Relaxed surfaces of ZrW2O8 (P-3m1)

Miller indices refer to the conventional cell with roughly a = 5.9 Å, c = 5.5 Å. A slab's termination, or an adsorbate's site, needn't be the most stable one. Unless it was free, the lattice is the bulk crystal's, which may come from another functional.

A (0001) slab (16 O, 4 W and 2 Zr atoms), relaxed in r2SCAN+rVV10:
22
Lattice="5.955 0 0 -2.9775 5.1572 0 0 0 27.2504" pbc="T T F"
O 2.978 1.719 7.402
W 2.978 1.719 9.097
O 1.49 0.86 9.657
O 4.465 0.86 9.657
O 2.978 3.436 9.657
Zr 0 0 10.813
O 0 1.737 11.978
O -1.474 4.289 11.978
O 1.474 4.289 11.978
W 0 3.438 12.551
O 2.978 1.719 12.977
O 0 3.438 14.273
W 2.978 1.719 14.699
O 1.504 0.868 15.272
O 4.451 0.868 15.272
O 2.978 3.421 15.272
Zr 0 0 16.437
O 0 1.721 17.593
O -1.487 4.297 17.593
O 1.487 4.297 17.593
W 0 3.438 18.153
O 0 3.438 19.849
